Relaxed surfaces of CsCaF3 (Pm-3m)

Miller indices refer to the conventional cell with roughly a = 4.5 Å. A slab's termination, or an adsorbate's site, needn't be the most stable one. Unless it was free, the lattice is the bulk crystal's, which may come from another functional.

A (100) slab (3 Ca, 3 Cs and 9 F atoms), relaxed in r2SCAN with the first 5 atoms held:
15
Lattice="4.5164 0 0 0 4.5164 0 0 0 27.671" pbc="T T F"
F 2.258 0 12.706
F 0 2.258 12.706
Ca 2.258 2.258 12.706
Cs 0 0 14.965
F 2.258 2.258 14.965
F 2.258 0 8.204
F 0 2.258 8.204
Ca 2.258 2.258 8.249
Cs 0 0 10.406
F 2.258 2.258 10.442
F 2.258 0 17.239
F 0 2.258 17.239
Ca 2.258 2.258 17.241
Cs 0 0 19.429
F 2.258 2.258 19.452

A (100) slab (6 Ca, 6 Cs and 18 F atoms), relaxed in r2SCAN:
30
Lattice="4.5164 0 0 0 9.0328 0 0 0 29.9291" pbc="T T F"
F 2.258 7.095 8.216
Cs 0 8.71 8.193
F 0 2.149 10.254
F 2.258 0.058 10.354
Ca 2.258 6.713 10.369
F 0 6.877 10.531
Ca 2.258 2.28 10.56
F 2.258 4.472 10.597
F 2.258 2.221 12.728
Cs 0 4.58 12.697
F 2.258 6.808 12.685
Cs 0 8.987 12.696
F 2.258 4.522 14.945
Ca 2.258 6.781 14.935
F 2.258 0.006 14.984
F 0 2.269 14.97
Ca 2.258 2.265 14.994
F 0 6.785 14.959
Cs 0 0.064 17.232
F 2.258 2.291 17.244
Cs 0 4.471 17.233
F 2.258 6.737 17.201
F 2.258 8.988 19.332
F 0 2.36 19.399
Ca 2.258 6.796 19.369
Ca 2.258 2.196 19.56
F 2.258 4.574 19.576
F 0 6.665 19.675
F 2.258 2.578 21.713
Cs 0 4.194 21.736

A (310) slab (8 Ca, 8 Cs and 24 F atoms), relaxed in r2SCAN with the first 17 atoms held:
40
Lattice="4.5164 0 0 0 14.2821 0 0 0 29.2338" pbc="T T F"
F 2.258 2.142 12.475
F 2.258 9.283 12.475
F 0 0 13.189
Ca 2.258 0 13.189
Cs 0 7.141 13.189
F 2.258 4.999 13.903
F 2.258 12.14 13.903
Cs 0 2.856 14.617
F 0 9.997 14.617
Ca 2.258 9.997 14.617
F 2.258 0.714 15.331
F 2.258 7.855 15.331
F 0 5.713 16.045
Ca 2.258 5.713 16.045
Cs 0 12.854 16.045
F 2.258 3.571 16.759
F 2.258 10.712 16.759
F 2.258 0.583 8.547
F 0 12.71 8.974
Ca 2.258 12.758 8.991
F 2.258 10.6 9.643
Cs 0 1.261 10.122
F 0 8.467 10.413
Ca 2.258 8.539 10.404
F 2.258 6.398 11.129
F 2.258 13.433 11.11
F 0 4.145 11.671
Cs 0 11.387 11.729
Ca 2.258 4.309 11.836
Cs 0 8.458 17.428
Ca 2.258 1.45 17.482
F 0 1.462 17.481
F 2.258 13.569 18.044
F 2.258 6.442 18.128
Cs 0 4.252 18.875
F 0 11.192 18.851
Ca 2.258 11.582 18.896
F 2.258 2.2 19.564
Cs 0 0.095 20.42
F 2.258 12.573 20.776

A (110) slab (10 Ca, 10 Cs and 30 F atoms), relaxed in r2SCAN:
50
Lattice="6.3871 0 0 0 9.0328 0 0 0 32.3478" pbc="T T F"
F 1.355 2.258 8.536
F 5.032 6.775 8.536
Cs 0 0 9.665
Cs 0 4.516 9.665
F 3.194 0 9.828
Ca 3.025 2.258 9.848
F 3.194 4.516 9.828
Ca 3.363 6.775 9.848
F 4.858 2.258 11.223
F 1.53 6.775 11.223
F 1.677 2.258 11.55
F 4.71 6.775 11.55
F 0 0 12.965
Cs 3.194 0 13.005
Ca 6.349 2.258 12.966
F 0 4.516 12.965
Cs 3.194 4.516 13.005
Ca 0.038 6.775 12.966
F 4.736 2.258 14.548
F 1.652 6.775 14.548
F 1.536 2.258 14.604
F 4.851 6.775 14.604
Cs 0 0 16.174
F 3.194 0 16.174
Ca 3.157 2.258 16.174
Cs 0 4.516 16.174
F 3.194 4.516 16.174
Ca 3.23 6.775 16.174
F 1.536 2.258 17.743
F 4.851 6.775 17.743
F 4.736 2.258 17.799
F 1.652 6.775 17.799
Cs 3.194 0 19.343
Cs 3.194 4.516 19.343
F 0 0 19.382
Ca 6.349 2.258 19.381
F 0 4.516 19.382
Ca 0.038 6.775 19.381
F 1.677 2.258 20.798
F 4.71 6.775 20.798
F 4.858 2.258 21.125
F 1.53 6.775 21.125
F 3.194 0 22.52
Ca 3.025 2.258 22.5
F 3.194 4.516 22.52
Ca 3.363 6.775 22.5
Cs 0 0 22.683
Cs 0 4.516 22.683
F 1.355 2.258 23.812
F 5.032 6.775 23.812

A (210) slab (6 Ca, 6 Cs and 18 F atoms), relaxed in r2SCAN with the first 15 atoms held:
30
Lattice="4.5164 0 0 0 10.0989 0 0 0 29.5086" pbc="T T F"
F 2.258 0 12.23
F 0 5.049 12.23
Ca 2.258 5.049 12.23
F 2.258 3.03 13.239
Cs 0 8.079 13.239
F 0 1.01 14.249
Ca 2.258 1.01 14.249
F 2.258 6.059 14.249
Cs 0 4.04 15.259
F 2.258 9.089 15.259
F 2.258 2.02 16.269
F 0 7.069 16.269
Ca 2.258 7.069 16.269
Cs 0 0 17.279
F 2.258 5.049 17.279
F 2.258 7.69 8.519
Cs 0 5.963 9.098
Ca 2.258 8.947 10.235
F 0 9.326 10.231
F 2.258 4.002 10.278
Cs 0 2.148 11.244
F 2.258 7.104 11.37
Ca 2.258 2.998 18.216
F 2.258 8.202 18.201
F 0 3.213 18.347
F 2.258 1.073 19.236
Cs 0 6.213 19.485
Ca 2.258 9.139 20.216
F 0 9.204 20.206
F 2.258 7.117 20.94
